Relaxed structures from a DFT study of AsH3 adsorbed on bare β-Ga2O3(010)

They can include metastable forms and reference structures, such as a clean host or a free molecule. Learned potentials proposed many of the starting structures, and made any amorphous part.

A slab (AsGa48H3O72), relaxed in r2SCAN+rVV10 with the first 40 atoms held:
124
Lattice="11.595 0 0 -2.9132 11.8541 0 0 0 25" pbc="T T F"
O 1.456 0.069 5.014
O 7.253 0.069 5.014
O 1.499 3.641 5.036
O 7.296 3.641 5.036
O 4.134 3.983 5
O 9.931 3.983 5
O -1.263 7.878 5.001
O 4.535 7.878 5.001
O 1.372 8.219 5.035
O 7.17 8.219 5.035
O 1.415 11.791 5.014
O 7.213 11.791 5.014
Ga 1.415 1.8 5.404
Ga 7.213 1.8 5.404
Ga -0.049 4.481 5.366
Ga 5.748 4.481 5.366
Ga 2.92 7.38 5.366
Ga 8.718 7.38 5.366
Ga 1.456 10.06 5.404
Ga 7.253 10.06 5.404
Ga 4.34 0.983 6.488
Ga 10.137 0.983 6.488
Ga 3.006 4.064 6.47
Ga 8.803 4.064 6.47
Ga -0.135 7.796 6.471
Ga 5.663 7.796 6.471
Ga -1.469 10.877 6.488
Ga 4.329 10.877 6.488
O 0.099 5.854 6.574
O 5.896 5.854 6.574
O 2.772 6.006 6.574
O 8.57 6.006 6.574
O 0.068 2.008 6.723
O 5.866 2.008 6.723
O 2.818 2.07 6.684
O 8.616 2.07 6.684
O 0.053 9.79 6.684
O 5.85 9.79 6.684
O 2.803 9.852 6.723
O 8.6 9.852 6.723
O 4.288 0.009 8.086
O 7.289 0.007 8.086
O 10.086 0.004 8.086
O 1.568 3.877 8.125
O 7.358 3.878 8.129
O 4.191 4.074 8.062
O 9.982 4.066 8.059
O -1.309 7.785 8.052
O 4.485 7.783 8.06
O 1.317 7.981 8.127
O 7.113 7.978 8.129
O -1.425 11.845 8.109
Ga 1.328 1.898 8.238
Ga 7.12 1.91 8.242
Ga 0.009 4.911 8.189
Ga 5.809 4.929 8.198
Ga 2.866 6.934 8.198
Ga 8.668 6.939 8.194
Ga 1.543 9.955 8.25
Ga 7.343 9.951 8.251
Ga 3.008 4.03 9.55
Ga -0.122 7.834 9.541
Ga 4.32 1.011 9.596
Ga 10.119 1.003 9.597
Ga 8.803 4.023 9.551
Ga 5.667 7.848 9.552
O 5.894 9.802 9.649
Ga -1.444 10.843 9.648
Ga 4.349 10.846 9.595
O 0.125 1.893 9.722
O 5.939 1.867 9.736
O 2.768 2.068 9.674
O 8.567 2.053 9.681
O 0.055 5.921 9.695
O 2.85 5.933 9.721
O 5.828 5.934 9.716
O 8.622 5.922 9.701
O 0.11 9.812 9.667
O 2.72 10.021 9.747
O 8.525 10.008 9.742
O -1.387 7.895 11.023
O 1.504 3.873 11.132
O 4.264 3.902 11.095
O 7.311 3.866 11.11
O 10.066 3.93 11.085
O 1.365 8.006 11.104
O 4.414 7.955 11.085
O 7.178 8.01 11.121
O 4.228 0.117 11.233
O 10.046 0.083 11.227
O -1.357 11.843 11.221
O 4.459 11.783 11.215
Ga 1.303 1.898 11.29
Ga 7.134 1.866 11.314
Ga 5.788 4.949 11.311
Ga -0.016 4.983 11.312
Ga 2.881 6.934 11.315
Ga 8.685 6.905 11.3
Ga 1.533 10.008 11.345
Ga 7.44 9.99 11.367
Ga 4.396 1.544 12.373
Ga 10.176 1.481 12.4
Ga 8.708 4.144 12.391
Ga 2.907 4.159 12.402
Ga 5.774 7.733 12.389
Ga -0.076 7.773 12.363
Ga 4.317 10.391 12.404
O 0.04 9.598 12.704
Ga -1.44 10.687 12.666
O 0.204 1.943 12.804
O 6.018 1.971 12.793
O 2.845 2.331 12.832
O 8.639 2.309 12.779
O 2.881 5.885 12.79
O 8.666 5.871 12.786
O 0 6.04 12.778
O 5.798 6.001 12.781
O 5.869 9.569 12.777
O 2.695 9.935 12.798
O 8.571 9.935 12.805
As 1.969 0.138 14.776
H 3.393 0.486 15.091
H 1.275 1.405 15.136
H -1.22 11.155 15.993

A slab (AsGa48H3O72), relaxed in r2SCAN+rVV10 with the first 40 atoms held:
124
Lattice="11.595 0 0 -2.9132 11.8541 0 0 0 25" pbc="T T F"
O 1.456 0.069 5.014
O 7.253 0.069 5.014
O 1.499 3.641 5.036
O 7.296 3.641 5.036
O 4.134 3.983 5
O 9.931 3.983 5
O -1.263 7.878 5.001
O 4.535 7.878 5.001
O 1.372 8.219 5.035
O 7.17 8.219 5.035
O 1.415 11.791 5.014
O 7.213 11.791 5.014
Ga 1.415 1.8 5.404
Ga 7.213 1.8 5.404
Ga -0.049 4.481 5.366
Ga 5.748 4.481 5.366
Ga 2.92 7.38 5.366
Ga 8.718 7.38 5.366
Ga 1.456 10.06 5.404
Ga 7.253 10.06 5.404
Ga 4.34 0.983 6.488
Ga 10.137 0.983 6.488
Ga 3.006 4.064 6.47
Ga 8.803 4.064 6.47
Ga -0.135 7.796 6.471
Ga 5.663 7.796 6.471
Ga -1.469 10.877 6.488
Ga 4.329 10.877 6.488
O 0.099 5.854 6.574
O 5.896 5.854 6.574
O 2.772 6.006 6.574
O 8.57 6.006 6.574
O 0.068 2.008 6.723
O 5.866 2.008 6.723
O 2.818 2.07 6.684
O 8.616 2.07 6.684
O 0.053 9.79 6.684
O 5.85 9.79 6.684
O 2.803 9.852 6.723
O 8.6 9.852 6.723
O 4.288 0.009 8.086
O 7.289 0.007 8.086
O 10.086 0.004 8.086
O 1.568 3.877 8.125
O 7.358 3.877 8.129
O 4.191 4.075 8.062
O 9.982 4.066 8.059
O -1.309 7.785 8.053
O 4.484 7.782 8.06
O 1.318 7.981 8.127
O 7.113 7.978 8.13
O -1.425 11.845 8.109
Ga 1.328 1.898 8.238
Ga 7.12 1.91 8.242
Ga 0.009 4.911 8.189
Ga 5.809 4.929 8.198
Ga 2.866 6.933 8.198
Ga 8.668 6.939 8.194
Ga 1.543 9.955 8.25
Ga 7.343 9.951 8.251
Ga 3.008 4.029 9.549
Ga -0.121 7.834 9.542
Ga 4.319 1.011 9.596
Ga 10.118 1.003 9.598
Ga 8.803 4.023 9.551
Ga 5.667 7.848 9.552
O 5.894 9.802 9.649
Ga -1.444 10.843 9.647
Ga 4.349 10.846 9.595
O 0.124 1.894 9.722
O 5.938 1.867 9.736
O 2.767 2.069 9.674
O 8.566 2.053 9.681
O 0.055 5.921 9.695
O 2.85 5.932 9.721
O 5.827 5.933 9.717
O 8.621 5.922 9.701
O 0.11 9.812 9.667
O 2.72 10.021 9.747
O 8.525 10.007 9.742
O -1.387 7.894 11.023
O 1.503 3.872 11.133
O 4.264 3.899 11.097
O 7.311 3.865 11.111
O 10.066 3.93 11.085
O 1.365 8.006 11.104
O 4.414 7.955 11.085
O 7.178 8.01 11.123
O 4.228 0.117 11.234
O 10.045 0.083 11.227
O -1.356 11.844 11.219
O 4.459 11.783 11.216
Ga 1.3 1.898 11.289
Ga 7.133 1.865 11.315
Ga 5.787 4.948 11.312
Ga -0.016 4.984 11.312
Ga 2.881 6.934 11.315
Ga 8.685 6.904 11.3
Ga 1.532 10.008 11.345
Ga 7.44 9.99 11.368
Ga 4.395 1.548 12.373
Ga 10.176 1.479 12.402
Ga 8.707 4.143 12.391
Ga 2.907 4.159 12.403
Ga 5.773 7.733 12.389
Ga -0.077 7.774 12.363
Ga 4.317 10.39 12.404
O 0.039 9.598 12.703
Ga -1.441 10.689 12.665
O 0.204 1.94 12.804
O 6.018 1.97 12.794
O 2.845 2.333 12.837
O 8.639 2.308 12.779
O 2.881 5.886 12.791
O 8.665 5.87 12.786
O -0.001 6.04 12.779
O 5.796 6 12.782
O 5.869 9.569 12.778
O 2.695 9.931 12.797
O 8.571 9.937 12.806
As 1.979 0.141 14.773
H 3.407 0.476 15.079
H 1.303 1.415 15.138
H -1.208 11.164 15.995

A slab (AsGa48H3O72), relaxed in r2SCAN+rVV10 with the first 40 atoms held:
124
Lattice="11.595 0 0 -2.9132 11.8541 0 0 0 25" pbc="T T F"
O 1.456 0.069 5.014
O 7.253 0.069 5.014
O 1.499 3.641 5.036
O 7.296 3.641 5.036
O 4.134 3.983 5
O 9.931 3.983 5
O -1.263 7.878 5.001
O 4.535 7.878 5.001
O 1.372 8.219 5.035
O 7.17 8.219 5.035
O 1.415 11.791 5.014
O 7.213 11.791 5.014
Ga 1.415 1.8 5.404
Ga 7.213 1.8 5.404
Ga -0.049 4.481 5.366
Ga 5.748 4.481 5.366
Ga 2.92 7.38 5.366
Ga 8.718 7.38 5.366
Ga 1.456 10.06 5.404
Ga 7.253 10.06 5.404
Ga 4.34 0.983 6.488
Ga 10.137 0.983 6.488
Ga 3.006 4.064 6.47
Ga 8.803 4.064 6.47
Ga -0.135 7.796 6.471
Ga 5.663 7.796 6.471
Ga -1.469 10.877 6.488
Ga 4.329 10.877 6.488
O 0.099 5.854 6.574
O 5.896 5.854 6.574
O 2.772 6.006 6.574
O 8.57 6.006 6.574
O 0.068 2.008 6.723
O 5.866 2.008 6.723
O 2.818 2.07 6.684
O 8.616 2.07 6.684
O 0.053 9.79 6.684
O 5.85 9.79 6.684
O 2.803 9.852 6.723
O 8.6 9.852 6.723
O 4.293 0.013 8.102
O 7.291 0.001 8.088
O 10.089 0.002 8.088
O 1.559 3.878 8.124
O 7.354 3.879 8.131
O 4.185 4.075 8.054
O 9.982 4.072 8.058
O -1.318 7.786 8.059
O 4.483 7.792 8.059
O 1.306 7.983 8.124
O 7.11 7.982 8.13
O -1.419 11.85 8.092
Ga 1.328 1.904 8.247
Ga 7.121 1.908 8.25
Ga 0.006 4.919 8.194
Ga 5.802 4.924 8.195
Ga 2.862 6.946 8.19
Ga 8.659 6.933 8.197
Ga 1.543 9.959 8.242
Ga 7.345 9.952 8.245
Ga 3 4.029 9.542
Ga -0.135 7.828 9.547
Ga 4.315 1.017 9.629
Ga 10.117 1.013 9.599
Ga 8.8 4.013 9.551
Ga 5.663 7.842 9.551
Ga -1.447 10.844 9.607
Ga 4.347 10.852 9.599
O 0.144 1.858 9.74
O 5.94 1.854 9.744
O 2.764 2.056 9.667
O 8.567 2.055 9.661
O 0.031 5.923 9.71
O 2.826 5.939 9.701
O 5.842 5.94 9.704
O 8.63 5.921 9.71
O 0.105 9.796 9.673
O 5.9 9.806 9.673
O 2.737 9.981 9.73
O 8.527 9.997 9.74
O 4.26 3.958 11.04
O 7.291 3.85 11.126
O 1.505 3.862 11.11
O 10.055 3.911 11.083
O -1.39 7.925 11.069
O 4.406 7.939 11.084
O 1.366 7.99 11.123
O 7.166 8.002 11.121
O 4.223 0.042 11.223
O 10.019 0.077 11.219
O -1.353 11.78 11.223
O 4.432 11.778 11.225
Ga 1.328 1.872 11.33
Ga -0.014 4.942 11.311
Ga 5.785 4.958 11.303
Ga 2.887 6.896 11.31
Ga 8.68 6.903 11.308
Ga 1.555 9.968 11.306
Ga 7.361 9.994 11.332
Ga 7.064 1.865 11.353
Ga 10.163 1.461 12.416
Ga 2.937 4.119 12.369
Ga 8.699 4.126 12.392
Ga -0.051 7.713 12.389
Ga 5.762 7.724 12.393
Ga 4.296 10.389 12.412
Ga -1.497 10.431 12.455
Ga 4.333 1.289 12.573
O 2.833 2.289 12.721
O 0.191 1.919 12.804
O 5.94 1.918 12.816
O 8.612 2.289 12.773
O 2.874 5.847 12.782
O 8.667 5.857 12.782
O -0.007 5.986 12.787
O 5.8 5.995 12.785
O 0.032 9.541 12.783
O 5.84 9.561 12.775
O 2.67 9.932 12.802
O 8.481 9.924 12.808
H 1.434 11.581 13.962
H 2.149 0.082 14.205
As 0.425 11.637 15.125
H 3.529 1.274 15.353

A slab (AsGa48H3O72), relaxed in r2SCAN+rVV10 with the first 40 atoms held:
124
Lattice="11.595 0 0 -2.9132 11.8541 0 0 0 25" pbc="T T F"
O 1.456 0.069 5.014
O 7.253 0.069 5.014
O 1.499 3.641 5.036
O 7.296 3.641 5.036
O 4.134 3.983 5
O 9.931 3.983 5
O -1.263 7.878 5.001
O 4.535 7.878 5.001
O 1.372 8.219 5.035
O 7.17 8.219 5.035
O 1.415 11.791 5.014
O 7.213 11.791 5.014
Ga 1.415 1.8 5.404
Ga 7.213 1.8 5.404
Ga -0.049 4.481 5.366
Ga 5.748 4.481 5.366
Ga 2.92 7.38 5.366
Ga 8.718 7.38 5.366
Ga 1.456 10.06 5.404
Ga 7.253 10.06 5.404
Ga 4.34 0.983 6.488
Ga 10.137 0.983 6.488
Ga 3.006 4.064 6.47
Ga 8.803 4.064 6.47
Ga -0.135 7.796 6.471
Ga 5.663 7.796 6.471
Ga -1.469 10.877 6.488
Ga 4.329 10.877 6.488
O 0.099 5.854 6.574
O 5.896 5.854 6.574
O 2.772 6.006 6.574
O 8.57 6.006 6.574
O 0.068 2.008 6.723
O 5.866 2.008 6.723
O 2.818 2.07 6.684
O 8.616 2.07 6.684
O 0.053 9.79 6.684
O 5.85 9.79 6.684
O 2.803 9.852 6.723
O 8.6 9.852 6.723
O 4.476 7.784 8.043
O 1.49 0.019 8.059
O 10.095 0.026 8.123
O 7.365 3.877 8.118
O 4.176 4.059 8.053
O 9.984 4.096 8.056
O -1.308 7.789 8.069
O 1.326 7.984 8.13
O 7.098 7.984 8.106
O 4.373 11.831 8.116
O 1.378 11.852 8.089
O 1.535 3.877 8.151
Ga 5.801 4.895 8.181
Ga -0.001 4.954 8.21
Ga 2.867 6.925 8.193
Ga 8.659 6.956 8.186
Ga 7.32 9.971 8.221
Ga 1.315 1.916 8.258
Ga 7.132 1.886 8.253
Ga 1.548 9.958 8.253
Ga 8.789 4.045 9.537
Ga 5.666 7.801 9.517
Ga -0.098 7.878 9.542
Ga -1.485 10.864 9.541
Ga 4.329 0.984 9.616
Ga 3.002 3.977 9.55
O 0.056 9.796 9.629
Ga 10.104 1.013 9.686
O 5.936 1.861 9.743
O 2.779 2.023 9.661
O 8.565 2.064 9.66
O 2.811 5.889 9.687
O 5.843 5.905 9.684
O 0.027 5.985 9.731
O 8.672 5.982 9.717
O 5.885 9.799 9.653
O 8.512 9.958 9.728
Ga 4.338 10.865 9.68
O 0.164 1.793 9.771
O 2.726 9.999 9.751
O 10.057 3.978 11.006
O 4.412 7.871 11.002
O 1.484 3.81 11.116
O 4.251 3.922 11.082
O 7.301 3.898 11.086
O 1.417 8.002 11.115
O 7.16 7.982 11.075
O 4.228 0.026 11.243
O -1.393 8.115 11.228
Ga 7.194 9.97 11.205
O -1.403 11.639 11.236
O 10.049 0.022 11.273
Ga 7.135 1.903 11.335
Ga 0 4.924 11.289
Ga 5.777 4.959 11.305
Ga 2.912 6.854 11.28
Ga 8.692 6.938 11.321
O 4.439 11.825 11.26
Ga 1.224 1.789 11.403
Ga 1.764 9.976 11.427
Ga -1.361 10.023 12.107
Ga 8.748 4.145 12.344
Ga 5.711 7.746 12.346
Ga 4.358 1.425 12.425
Ga 2.884 4.091 12.378
Ga 0.109 7.671 12.45
O 2.794 2.246 12.749
O 8.622 2.34 12.671
O 5.883 9.562 12.669
O 8.537 9.75 12.742
Ga 10.074 1.185 12.768
O 0.086 1.901 12.823
O 5.966 1.942 12.803
O 2.833 5.829 12.767
O 8.69 5.875 12.774
O -0.016 5.951 12.778
O 5.779 6.022 12.771
Ga 4.418 10.756 12.806
O 0.168 9.485 12.882
O 2.88 9.893 12.851
H 8.238 10.217 13.529
As 8.682 0.056 14.464
H 8.127 1.094 15.38
H 6.276 10.884 15.434
